Relaxed structures from a DFT study of one W atom on free-standing monolayer 1H-MoSe2 with one Se vacancy in the upper face

They can include metastable forms and reference structures, such as a clean host or a free molecule. Learned potentials proposed many of the starting structures, and made any amorphous part.

A slab (Mo27Se53W, net moment 2 μB), relaxed in r2SCAN+rVV10:
81
Lattice="14.8664 8.5831 0 -14.8664 8.5831 0 0 0 17" pbc="T T F"
Se -1.688 3.094 6.71
Se 1.832 14.161 6.711
Se 1.615 2.826 6.936
Se -4.986 2.885 6.899
Se -9.866 5.702 6.911
Se -6.619 5.747 6.92
Se -3.348 5.832 6.885
Se 0.003 5.776 6.911
Se 4.98 8.531 6.945
Se -11.614 8.572 6.936
Se -4.991 8.634 6.945
Se -1.675 8.615 6.918
Se 1.666 8.565 6.92
Se 11.475 8.563 6.864
Se 0.004 11.409 6.899
Se 3.374 11.355 6.885
Se 6.621 11.412 6.918
Se -1.716 14.241 6.863
Se 4.923 2.845 6.984
Se 3.305 5.691 6.955
Se 6.612 5.704 6.979
Se 9.906 5.722 6.964
Se -8.288 8.603 6.955
Se 8.26 8.579 6.954
Se -3.31 11.45 6.953
Se -6.623 11.461 6.978
Se 14.756 8.522 7.085
Mo -1.86 1.281 8.385
Mo 0.174 14.919 8.384
Mo -3.34 3.922 8.515
Mo -0.063 3.85 8.534
Mo 1.725 12.317 8.515
Mo 3.3 15.191 8.534
Mo 1.591 0.921 8.612
Mo -6.618 3.829 8.571
Mo 3.245 3.792 8.614
Mo 6.589 3.807 8.639
Mo 4.953 6.649 8.624
Mo -8.258 6.68 8.589
Mo -4.98 6.721 8.584
Mo -1.674 6.714 8.564
Mo 1.654 6.678 8.589
Mo 8.275 6.678 8.63
Mo 11.559 6.674 8.608
Mo -9.962 9.502 8.614
Mo 0.005 9.524 8.571
Mo 3.329 9.497 8.584
Mo 6.613 9.523 8.605
Mo -6.635 9.552 8.624
Mo -3.316 9.552 8.605
Mo 9.921 9.573 8.578
Mo -4.948 12.413 8.63
Mo -1.619 12.391 8.578
Mo 4.975 12.363 8.564
W 14.239 8.225 9.652
Se -4.947 2.919 10.207
Se -1.709 2.968 10.199
Se -6.615 5.731 10.242
Se -0.025 5.736 10.215
Se -3.325 5.774 10.226
Se -1.649 8.593 10.243
Se 1.654 8.576 10.242
Se 0.052 11.426 10.206
Se 3.335 11.404 10.226
Se 6.615 11.445 10.243
Se 1.712 14.207 10.198
Se 4.952 14.281 10.215
Se 1.526 2.81 10.25
Se 4.899 2.831 10.272
Se 3.272 5.698 10.27
Se 6.608 5.718 10.29
Se 9.93 5.735 10.289
Se -11.672 8.504 10.251
Se -8.299 8.571 10.27
Se -4.972 8.603 10.267
Se 4.962 8.563 10.267
Se 8.287 8.61 10.262
Se 11.656 8.628 10.255
Se -6.613 11.45 10.29
Se -3.27 11.458 10.262
Se -1.568 14.364 10.256

A slab (Mo27Se53W, net moment 2 μB), relaxed in r2SCAN+rVV10:
81
Lattice="14.8664 8.5831 0 -14.8664 8.5831 0 0 0 17" pbc="T T F"
Se 11.004 8.964 6.182
Se 0.065 17.072 7.128
Se -1.714 14.305 7.155
Se 1.69 2.932 7.344
Se -4.944 2.982 7.293
Se 8.172 8.506 7.302
Se -11.544 8.598 7.309
Se 1.644 14.257 7.292
Se -6.609 5.731 7.374
Se -3.267 5.724 7.384
Se 3.316 5.721 7.398
Se 6.59 5.67 7.394
Se 0.026 5.771 7.379
Se -8.256 8.558 7.384
Se -4.954 8.56 7.409
Se -1.652 8.572 7.402
Se 1.663 8.589 7.389
Se 4.937 8.566 7.376
Se -9.902 11.426 7.394
Se -6.632 11.376 7.41
Se -3.331 11.403 7.423
Se -0.023 11.423 7.376
Se 3.292 11.434 7.367
Se 6.591 11.436 7.352
Se -4.99 14.165 7.388
Se 4.945 14.3 7.357
Se -1.547 2.805 7.46
W 12.523 8.206 7.776
Mo 9.934 9.542 8.766
Mo -0.061 15.234 8.847
Mo 1.603 0.999 8.918
Mo -3.289 3.804 9.013
Mo 3.321 3.804 9.048
Mo -4.944 6.65 9.047
Mo 8.273 6.63 9.011
Mo -8.276 6.656 9.033
Mo 4.958 6.669 9.048
Mo -9.917 9.511 9.027
Mo 0.007 9.529 9.047
Mo 3.31 9.547 9.043
Mo 6.61 9.517 9.004
Mo -1.65 12.413 9.034
Mo 1.63 12.404 9.01
Mo 4.941 12.394 9.016
Mo 8.26 12.385 9
Mo 3.251 15.271 8.971
Mo 0.058 3.913 9.062
Mo -1.626 6.671 9.062
Mo 1.671 6.697 9.058
Mo -6.626 9.484 9.072
Mo -3.299 9.506 9.071
Mo -5.011 12.308 9.093
Mo -8.265 12.353 9.068
Mo -3.3 14.869 9.108
Mo -0.94 1.155 9.244
Se 11.809 8.548 10.167
Se -11.685 8.591 10.626
Se 8.382 8.601 10.563
Se 9.941 11.341 10.574
Se 1.564 14.395 10.601
Se 1.626 2.809 10.691
Se -6.615 5.679 10.684
Se -3.296 5.683 10.7
Se 3.317 5.711 10.713
Se 6.616 5.718 10.693
Se 0.038 5.775 10.739
Se -8.301 8.534 10.713
Se -4.955 8.537 10.723
Se -1.636 8.574 10.723
Se 1.673 8.604 10.713
Se 4.983 8.59 10.694
Se -9.924 11.402 10.713
Se -3.285 11.426 10.715
Se -0.005 11.449 10.686
Se 6.613 11.428 10.661
Se 3.288 11.473 10.686
Se 4.896 14.311 10.657
Se -1.579 2.945 10.818
Se -6.651 11.368 10.752
Se -5.04 14.226 10.783
Se -1.543 14.306 10.752

A slab (Mo27Se53W, net moment 2 μB), relaxed in r2SCAN+rVV10:
81
Lattice="14.8664 8.5831 0 -14.8664 8.5831 0 0 0 17" pbc="T T F"
Se 11.243 8.713 5.739
Se -0.032 17.146 7.605
W 12.285 8.272 7.714
Se -1.688 14.382 7.726
Se 1.643 2.851 7.831
Se -9.903 5.717 7.819
Se -11.598 8.619 7.8
Se 1.662 8.571 7.849
Se -0.024 11.447 7.833
Se 3.307 11.433 7.83
Se 6.638 11.419 7.846
Se 1.63 14.298 7.764
Se -1.69 2.768 7.923
Se 4.955 2.865 7.867
Se -6.588 5.697 7.859
Se -3.305 5.705 7.867
Se -0.011 5.703 7.857
Se 3.308 5.706 7.868
Se 6.619 5.72 7.889
Se 9.913 5.727 7.92
Se -8.264 8.585 7.857
Se -4.962 8.583 7.877
Se -1.663 8.575 7.86
Se 4.995 8.569 7.866
Se 8.375 8.568 7.885
Se 9.968 11.37 7.861
Se -6.606 11.452 7.894
Se -3.331 11.451 7.876
Mo 1.518 0.903 9.417
Mo -0.002 15.344 9.368
Mo 3.26 15.274 9.433
Mo -3.312 3.805 9.538
Mo -0.006 3.787 9.515
Mo 3.286 3.784 9.518
Mo 6.596 3.808 9.545
Mo -8.266 6.664 9.497
Mo -4.95 6.667 9.524
Mo -1.652 6.665 9.521
Mo 1.648 6.664 9.512
Mo 4.956 6.665 9.531
Mo -9.946 9.531 9.5
Mo -6.622 9.53 9.533
Mo -3.301 9.543 9.528
Mo 0.001 9.539 9.495
Mo 3.316 9.537 9.501
Mo 6.658 9.531 9.518
Mo 10.099 9.472 9.508
Mo -1.659 12.44 9.492
Mo 1.635 12.419 9.464
Mo 4.958 12.393 9.484
Mo 8.283 12.36 9.511
Mo -1.399 0.918 9.63
Mo 8.274 6.671 9.553
Mo -4.957 12.398 9.569
Mo -3.281 15.213 9.604
Se 1.59 2.743 11.14
Se -11.699 8.572 11.102
Se -0.004 11.465 11.133
Se 3.29 11.467 11.136
Se 4.91 14.317 11.119
Se 1.593 14.397 11.079
Se -1.628 2.861 11.215
Se -6.614 5.698 11.16
Se -3.302 5.719 11.19
Se 0.005 5.703 11.169
Se 3.287 5.699 11.177
Se 6.598 5.723 11.199
Se -8.3 8.561 11.166
Se -4.958 8.579 11.183
Se -1.638 8.584 11.169
Se 1.659 8.587 11.156
Se 4.978 8.591 11.167
Se 8.359 8.602 11.161
Se 11.757 8.556 11.227
Se -9.938 11.417 11.183
Se -6.624 11.427 11.205
Se 6.612 11.442 11.159
Se 9.939 11.382 11.169
Se -3.267 11.464 11.184
Se -1.539 14.363 11.152
Se 9.878 5.713 11.261

A slab (Mo27Se53W, net moment 2 μB), relaxed in r2SCAN+rVV10:
81
Lattice="14.8664 8.5831 0 -14.8664 8.5831 0 0 0 17" pbc="T T F"
Se -11.346 8.479 6.712
Se 11.344 8.477 6.71
Se -1.675 2.926 6.864
Se 1.68 2.93 6.86
Se -6.57 5.705 6.919
Se 6.572 5.705 6.919
Se -8.144 8.546 6.885
Se 8.145 8.546 6.886
Se -4.895 8.567 6.945
Se 4.897 8.568 6.946
Se -9.874 11.439 6.899
Se -6.581 11.42 6.921
Se 6.583 11.421 6.922
Se 9.877 11.437 6.9
Se -4.997 14.255 6.912
Se -1.638 14.333 6.935
Se 1.639 14.332 6.935
Se 4.997 14.256 6.912
Se -3.298 5.702 6.954
Se 0.001 5.706 6.963
Se 3.3 5.705 6.953
Se -1.631 8.566 6.979
Se 1.633 8.567 6.978
Se -3.273 11.437 6.955
Se 3.275 11.438 6.955
Se 0.001 11.459 6.985
Se 0 0.105 7.088
Mo -12.831 9.539 8.382
Mo 12.828 9.532 8.383
Mo -11.505 6.693 8.534
Mo 11.504 6.692 8.534
Mo -9.801 9.494 8.515
Mo 9.802 9.494 8.516
Mo -3.327 3.767 8.578
Mo 0.005 3.798 8.607
Mo 3.329 3.769 8.577
Mo -1.644 6.639 8.629
Mo 1.645 6.641 8.629
Mo -8.217 6.656 8.565
Mo -4.938 6.657 8.605
Mo 4.94 6.658 8.605
Mo 8.218 6.656 8.565
Mo -6.558 9.514 8.585
Mo -3.278 9.531 8.624
Mo 0.001 9.535 8.639
Mo 3.28 9.532 8.624
Mo 6.559 9.515 8.585
Mo -8.242 12.38 8.572
Mo -4.954 12.373 8.59
Mo -1.659 12.438 8.614
Mo 1.66 12.438 8.614
Mo 4.955 12.375 8.59
Mo 8.244 12.38 8.572
Mo 0.001 15.304 8.611
W -0.003 0.702 9.65
Se -9.89 5.717 10.216
Se -6.602 5.695 10.244
Se 6.603 5.694 10.244
Se 9.89 5.716 10.216
Se -11.447 8.561 10.196
Se -8.206 8.556 10.227
Se 8.206 8.556 10.228
Se 11.446 8.559 10.199
Se -9.866 11.388 10.207
Se -6.597 11.425 10.243
Se 6.598 11.426 10.243
Se 9.868 11.387 10.207
Se -1.64 2.737 10.256
Se 1.647 2.738 10.257
Se -3.31 5.663 10.262
Se 0.002 5.677 10.288
Se 3.312 5.665 10.262
Se -4.932 8.567 10.267
Se -1.645 8.563 10.29
Se 1.647 8.564 10.29
Se 4.933 8.567 10.267
Se -3.296 11.462 10.271
Se 0 11.486 10.272
Se 3.297 11.463 10.271
Se -1.668 14.418 10.25
Se 1.669 14.418 10.251

A slab (Mo27Se53W, net moment 2 μB), relaxed in r2SCAN+rVV10:
81
Lattice="14.8664 8.5831 0 -14.8664 8.5831 0 0 0 17" pbc="T T F"
Se -3.349 6.096 6.512
Se -1.745 3.065 6.664
Se -6.632 5.732 6.724
Se -11.537 8.536 6.726
Se -4.994 8.718 6.738
Se 9.847 11.381 6.719
Se 1.73 14.176 6.7
Se 0.057 17.042 6.709
Se 1.627 2.797 6.771
Se -0.023 5.643 6.818
Se 3.281 5.691 6.789
Se 6.603 5.703 6.807
Se 1.646 8.528 6.807
Se 4.953 8.536 6.804
Se 8.242 8.512 6.758
Se -8.264 8.58 6.757
Se -1.623 8.665 6.766
Se -9.91 11.415 6.77
Se 0.03 11.417 6.802
Se 3.33 11.362 6.786
Se 6.609 11.399 6.77
Se -6.613 11.478 6.782
Se -3.289 11.472 6.798
Se -1.636 14.233 6.776
Se 4.969 14.246 6.759
Se -4.923 14.318 6.822
Se 11.787 8.642 7.053
Mo -3.442 4.262 8.12
Mo -4.996 6.795 8.348
Mo -6.595 3.812 8.376
Mo 3.304 3.765 8.42
Mo -8.261 6.663 8.403
Mo -1.702 6.735 8.369
Mo -13.216 9.44 8.364
Mo -9.92 9.497 8.415
Mo -6.637 9.57 8.429
Mo -3.308 9.571 8.433
Mo 1.701 12.335 8.444
Mo 4.97 12.344 8.435
Mo -8.271 12.378 8.447
Mo 0.107 15.132 8.357
Mo 3.303 15.205 8.394
Mo -0.038 3.644 8.466
Mo 1.622 6.616 8.457
Mo 4.937 6.633 8.46
Mo 8.258 6.655 8.476
Mo 9.79 9.405 8.483
Mo 0.019 9.528 8.46
Mo 3.305 9.48 8.462
Mo 6.621 9.49 8.45
Mo -4.956 12.399 8.46
Mo -1.614 12.378 8.467
Mo -3.256 15.18 8.517
Mo -2.735 2.062 8.683
W 13.828 8.794 8.885
Se -4.803 2.897 10.003
Se -0.098 5.616 10.046
Se -6.585 5.731 10.027
Se -3.352 5.824 10.018
Se 1.713 2.73 10.067
Se 3.271 5.656 10.106
Se 6.589 5.684 10.117
Se -11.624 8.515 10.058
Se 1.641 8.519 10.119
Se 4.955 8.543 10.114
Se -8.278 8.557 10.079
Se -4.984 8.625 10.075
Se -1.658 8.585 10.084
Se -9.92 11.392 10.086
Se -6.623 11.442 10.111
Se -3.291 11.445 10.116
Se 0.042 11.417 10.123
Se 3.338 11.393 10.114
Se 6.662 11.434 10.076
Se -4.954 14.264 10.14
Se -1.544 14.306 10.132
Se 1.697 14.277 10.087
Se 4.965 14.278 10.063
Se 8.205 8.531 10.178
Se 11.587 8.451 10.276
Se -1.102 2.257 10.488

A slab (Mo27Se53W, net moment 2 μB), relaxed in r2SCAN+rVV10:
81
Lattice="14.8664 8.5831 0 -14.8664 8.5831 0 0 0 17" pbc="T T F"
Se -14.734 8.512 6.716
Se 1.932 14.165 6.66
Se -3.264 5.963 6.837
Se 11.36 8.422 6.843
Se -11.465 8.55 6.821
Se 1.659 2.825 6.88
Se -1.625 3.031 6.862
Se 6.508 5.64 6.949
Se -9.749 5.658 6.87
Se -6.507 5.692 6.925
Se 3.268 5.683 6.943
Se 0.008 5.796 6.921
Se -8.215 8.55 6.916
Se 4.926 8.525 6.944
Se 8.096 8.453 6.864
Se 1.659 8.599 6.921
Se -4.938 8.65 6.945
Se -1.621 8.696 6.922
Se -9.933 11.398 6.931
Se -6.652 11.397 6.944
Se 3.4 11.376 6.891
Se 6.7 11.386 6.925
Se -3.286 11.499 6.937
Se 0.032 11.493 6.893
Se -5.149 14.173 6.855
Se -1.632 14.399 6.891
Se -4.797 2.801 7.003
Mo 0.449 15.123 8.343
W 13.301 7.993 8.44
Mo -13.153 9.398 8.424
Mo 0.059 3.856 8.542
Mo -11.441 6.615 8.47
Mo 1.753 12.392 8.508
Mo -1.601 12.478 8.549
Mo -2.899 1.721 8.551
Mo 3.273 3.749 8.581
Mo -6.534 3.789 8.584
Mo -3.175 4.235 8.577
Mo -8.169 6.639 8.566
Mo 4.9 6.622 8.612
Mo 8.154 6.586 8.608
Mo -4.905 6.743 8.594
Mo 1.644 6.703 8.589
Mo -1.642 6.81 8.587
Mo 9.638 9.289 8.587
Mo -9.897 9.471 8.565
Mo -6.617 9.521 8.603
Mo 3.312 9.519 8.585
Mo 6.586 9.475 8.6
Mo -3.275 9.613 8.598
Mo 0.037 9.612 8.575
Mo -8.307 12.333 8.61
Mo -5.005 12.364 8.602
Mo 5.04 12.352 8.553
Mo -3.627 15.063 8.562
Se -1.482 14.561 10.092
Se 1.593 2.665 10.158
Se -4.801 2.808 10.155
Se -1.612 3.001 10.241
Se -9.833 5.689 10.19
Se -6.534 5.694 10.239
Se 0.004 5.756 10.227
Se 11.48 8.446 10.25
Se -11.598 8.484 10.171
Se -8.26 8.53 10.244
Se 1.651 8.611 10.249
Se -9.963 11.361 10.247
Se 3.359 11.443 10.211
Se 6.672 11.419 10.235
Se -3.245 11.533 10.237
Se 0.058 11.544 10.201
Se 1.815 14.307 10.197
Se 6.511 5.639 10.278
Se 3.241 5.66 10.254
Se -3.259 5.947 10.338
Se 4.913 8.548 10.259
Se 8.12 8.466 10.34
Se -4.935 8.645 10.258
Se -1.603 8.698 10.255
Se -6.645 11.394 10.271
Se -5.101 14.197 10.333

A slab (Mo27Se53), relaxed in r2SCAN+rVV10:
80
Lattice="14.8664 8.5831 0 -14.8664 8.5831 0 0 0 17" pbc="T T F"
Se -0.004 0.012 6.751
Se -1.669 2.85 6.864
Se -4.962 2.873 6.921
Se 1.662 2.85 6.863
Se 4.955 2.874 6.92
Se -9.915 5.733 6.912
Se -6.611 5.735 6.933
Se -3.31 5.728 6.926
Se -0.003 5.733 6.909
Se 3.303 5.728 6.925
Se 6.604 5.735 6.933
Se 9.908 5.733 6.912
Se -11.578 8.616 6.864
Se -8.265 8.599 6.927
Se -4.959 8.594 6.941
Se -1.657 8.594 6.932
Se 1.65 8.594 6.932
Se 4.952 8.595 6.941
Se 8.259 8.599 6.927
Se 11.571 8.616 6.865
Se -6.609 11.454 6.933
Se -3.302 11.456 6.926
Se -0.004 11.452 6.92
Se 3.295 11.456 6.927
Se 6.602 11.454 6.933
Se -1.63 14.316 6.865
Se 1.623 14.316 6.865
Mo -1.571 0.916 8.465
Mo 1.564 0.916 8.465
Mo -0.003 3.781 8.524
Mo -11.605 6.709 8.526
Mo 11.598 6.709 8.527
Mo -0.004 15.368 8.466
Mo -6.609 3.825 8.588
Mo -3.294 3.802 8.567
Mo 3.287 3.803 8.566
Mo 6.602 3.825 8.587
Mo -8.274 6.692 8.581
Mo -4.956 6.68 8.593
Mo -1.654 6.675 8.579
Mo 1.647 6.675 8.579
Mo 4.949 6.681 8.592
Mo 8.267 6.692 8.581
Mo -9.941 9.549 8.567
Mo -6.618 9.549 8.593
Mo -0.003 9.55 8.586
Mo 6.611 9.549 8.594
Mo 9.934 9.549 8.568
Mo -3.303 9.553 8.592
Mo 3.296 9.554 8.592
Mo -4.949 12.417 8.581
Mo -1.641 12.432 8.567
Mo 1.634 12.432 8.567
Mo 4.942 12.417 8.581
Se -1.597 2.769 10.178
Se 1.591 2.77 10.178
Se -4.941 2.863 10.234
Se 4.934 2.863 10.234
Se -6.62 5.735 10.244
Se -3.293 5.705 10.238
Se -0.003 5.681 10.212
Se 3.286 5.705 10.237
Se 6.613 5.735 10.244
Se -9.96 5.76 10.214
Se 9.953 5.759 10.215
Se -11.684 8.597 10.179
Se -8.294 8.597 10.239
Se -4.959 8.594 10.249
Se -1.651 8.585 10.242
Se 1.644 8.585 10.242
Se 4.952 8.594 10.249
Se 8.287 8.597 10.239
Se 11.677 8.596 10.179
Se -6.605 11.463 10.244
Se -3.289 11.481 10.238
Se -0.004 11.475 10.234
Se 3.282 11.481 10.238
Se 6.598 11.464 10.244
Se -1.595 14.417 10.179
Se 1.587 14.417 10.179
